Relaxed point defects in RuMg31Zn8O40 (P4/m)

Each is one defect in a periodic cell, named by the atoms that it adds and removes. Nearby atoms may have rearranged, and its site needn't be the most stable one. Unless it was free, the lattice is the bulk crystal's, which may come from another functional.

One interstitial H atom (HMg31O40RuZn8, charge +1), loosely relaxed in r2SCAN:
81
Lattice="0 0 8.4406 9.4433 0 0 0 9.4433 0" pbc="T T T"
Mg 2.894 0.961 0.039
Mg 8.491 2.868 0.005
Zn 1.915 3.82 0.006
Mg 4.731 4.715 -0.001
Mg 0.961 6.584 0.006
Zn 3.83 7.522 0.003
O 0.914 1.993 0.068
O 1.933 8.403 0.066
O 0.019 0.008 2.068
O 2.838 0.942 2.101
Mg 7.546 0.958 2.111
Mg 0.949 1.921 2.129
O 5.673 1.881 2.086
Mg 3.783 2.839 2.118
O 8.489 2.842 2.113
O 1.894 3.784 2.118
Mg 6.608 3.78 2.111
Mg 0.002 4.724 2.111
O 4.728 4.718 2.109
Mg 2.843 5.663 2.118
O 7.562 5.673 2.082
O 0.946 6.601 2.113
Mg 5.676 6.606 2.114
Mg 8.502 7.538 2.11
O 3.795 7.551 2.109
Mg 1.916 8.475 2.127
O 6.624 8.502 2.097
Mg 4.735 9.437 2.111
O 4.715 0 4.222
Mg 2.829 0.944 4.21
O 7.577 0.928 4.199
O 0.921 1.856 4.215
Zn 5.671 1.88 4.206
O 3.773 2.819 4.226
Mg 8.482 2.84 4.211
Zn 1.884 3.776 4.211
O 6.606 3.773 4.216
Mg 4.724 4.72 4.22
O 9.437 4.721 4.221
O 2.836 5.669 4.222
Zn 7.56 5.673 4.203
Mg 0.945 6.598 4.21
O 5.676 6.609 4.216
Zn 3.777 7.553 4.209
O 8.516 7.581 4.198
O 1.855 8.515 4.213
Mg 6.61 8.493 4.214
Mg 9.437 9.441 4.2
Mg 7.529 0.947 6.304
Mg 0.925 1.945 6.292
O 5.661 1.876 6.332
Mg 3.777 2.84 6.326
O 8.498 2.835 6.328
O 1.883 3.777 6.326
Mg 6.609 3.777 6.317
O 4.727 4.718 6.331
Mg 9.442 4.735 6.326
Mg 2.843 5.655 6.323
O 7.56 5.671 6.33
O 0.949 6.613 6.327
Mg 5.669 6.605 6.319
Mg 8.483 7.537 6.304
O 3.778 7.551 6.331
Mg 1.911 8.442 6.291
O 6.6 8.493 6.331
Mg 4.725 9.43 6.328
O 9.353 9.414 6.253
O 2.798 0.93 6.359
H 1.238 0.412 7.525
Ru 0.07 0.018 8.399
O 4.741 0.003 8.438
O 7.623 0.927 8.426
Zn 5.654 1.905 8.427
O 3.774 2.833 8.438
O 6.611 3.758 8.432
O 9.439 4.744 8.437
Zn 7.552 5.643 8.423
O 2.85 5.661 8.439
O 5.698 6.604 8.436
O 8.545 7.612 8.427
Mg 6.609 8.494 8.433

One interstitial H atom (HMg31O40RuZn8, charge -1), loosely relaxed in r2SCAN:
81
Lattice="0 0 8.4406 9.4433 0 0 0 9.4433 0" pbc="T T T"
O 4.75 0.014 0.008
Zn 5.563 1.928 0.004
O 0.93 2.026 0.01
O 3.766 2.804 0.008
Mg 8.451 2.859 0.005
Zn 1.88 3.794 0.013
O 6.597 3.837 0.008
Mg 4.726 4.692 0.006
O 9.435 4.763 0.008
O 2.861 5.539 0.009
Zn 7.584 5.675 0.014
Mg 0.995 6.645 0
O 5.733 6.593 0.009
Zn 4.039 7.451 0.013
O 8.476 7.559 0.015
Mg 6.64 8.573 0.005
Ru 9.305 0.154 0.073
H 1.236 9.045 0.23
Mg 4.72 0.004 2.112
O 2.814 0.928 2.098
Mg 7.522 0.985 2.105
Mg 0.917 1.893 2.107
Mg 3.756 2.832 2.128
O 8.478 2.869 2.119
O 1.878 3.779 2.142
Mg 6.603 3.796 2.125
Mg 0.004 4.744 2.113
O 4.73 4.724 2.121
Mg 2.849 5.671 2.111
O 7.573 5.692 2.127
O 0.958 6.633 2.108
Mg 8.512 7.602 2.106
Mg 1.898 8.493 2.074
O 6.61 8.521 2.116
O 9.388 0.051 2.237
O 5.635 1.918 2.164
Mg 5.703 6.615 2.155
O 3.828 7.536 2.197
O 4.72 0.021 4.222
Mg 9.433 0.025 4.249
Mg 2.816 0.939 4.228
O 7.568 0.957 4.239
O 0.92 1.88 4.236
Zn 5.665 1.894 4.23
O 3.75 2.836 4.224
Mg 8.488 2.85 4.228
Zn 1.873 3.773 4.233
O 6.613 3.801 4.228
Mg 4.72 4.727 4.225
O 9.441 4.744 4.226
O 2.826 5.655 4.222
Zn 7.583 5.697 4.235
Mg 0.957 6.635 4.228
O 5.721 6.605 4.221
Zn 3.773 7.569 4.219
O 8.522 7.602 4.236
O 1.848 8.529 4.228
Mg 6.617 8.524 4.228
O 3.851 7.525 6.224
O 9.417 0.041 6.297
O 2.817 0.936 6.349
Mg 7.522 0.984 6.349
O 5.627 1.918 6.287
Mg 3.756 2.833 6.324
O 8.483 2.868 6.335
O 1.881 3.781 6.322
Mg 6.603 3.793 6.331
Mg 0.005 4.742 6.341
O 4.731 4.722 6.331
Mg 2.854 5.677 6.34
O 7.57 5.689 6.338
O 0.952 6.619 6.335
Mg 5.703 6.614 6.296
O 6.617 8.518 6.338
Mg 4.719 9.439 6.338
Mg 0.922 1.894 6.359
Mg 8.516 7.598 6.362
Mg 1.91 8.485 6.38
Mg 2.803 0.875 8.439
O 7.304 1.103 8.418
O 2.366 8.149 8.362

One interstitial H atom (HMg31O40RuZn8, atomic moments summing to 1 μB), loosely relaxed in r2SCAN:
81
Lattice="0 0 8.4406 9.4433 0 0 0 9.4433 0" pbc="T T T"
Mg 2.885 0.917 0.026
O 7.435 1.007 0.009
O 0.884 2.033 0.028
Mg 8.457 2.876 -0.001
Mg 0.98 6.601 0.005
Zn 3.895 7.49 0.01
O 2.14 8.254 0.097
O 0.011 0.023 2.089
O 2.831 0.94 2.096
Mg 7.53 0.971 2.104
Mg 0.936 1.911 2.103
O 5.649 1.899 2.121
Mg 3.773 2.834 2.117
O 8.48 2.854 2.109
O 1.887 3.78 2.115
Mg 6.604 3.787 2.113
Mg 0.001 4.73 2.105
O 4.729 4.718 2.109
Mg 2.846 5.661 2.113
O 7.564 5.683 2.087
O 0.947 6.601 2.117
Mg 5.687 6.608 2.127
Mg 8.512 7.565 2.094
Mg 1.921 8.473 2.106
O 6.623 8.505 2.098
Mg 4.732 9.435 2.113
O 3.827 7.531 2.171
O 4.722 0.005 4.216
Mg 9.436 0.012 4.191
Mg 2.827 0.942 4.21
O 7.572 0.94 4.191
O 0.922 1.866 4.208
Zn 5.667 1.885 4.205
O 3.764 2.829 4.216
Mg 8.487 2.843 4.214
Zn 1.877 3.769 4.212
O 6.61 3.787 4.215
Mg 4.722 4.72 4.217
O 9.435 4.729 4.218
O 2.831 5.657 4.221
Zn 7.569 5.682 4.206
Mg 0.948 6.61 4.212
O 5.698 6.602 4.218
Zn 3.78 7.556 4.218
O 8.518 7.591 4.197
O 1.85 8.519 4.216
Mg 6.614 8.503 4.21
O 9.337 0.026 6.218
O 2.831 0.932 6.33
Mg 7.51 0.968 6.31
Mg 0.925 1.9 6.322
O 5.649 1.898 6.301
Mg 3.77 2.829 6.317
O 8.481 2.85 6.325
O 1.881 3.771 6.314
Mg 6.603 3.788 6.315
Mg -0.001 4.732 6.326
O 4.727 4.718 6.325
Mg 2.845 5.652 6.323
O 7.563 5.683 6.327
O 0.951 6.617 6.327
Mg 5.679 6.609 6.306
O 3.802 7.535 6.288
Mg 8.494 7.569 6.312
Mg 1.926 8.444 6.316
O 6.599 8.504 6.325
Mg 4.722 9.437 6.323
H 1.359 0.15 7.703
O 4.744 0.003 8.438
Ru 9.439 0.096 8.357
Zn 5.626 1.909 8.433
O 3.773 2.811 8.436
Zn 1.894 3.797 8.432
O 6.598 3.801 8.433
Mg 4.727 4.701 8.437
O 9.431 4.758 8.434
O 2.859 5.592 8.435
Zn 7.566 5.669 8.425
O 5.695 6.608 8.435
O 8.523 7.6 8.418
Mg 6.608 8.523 8.43
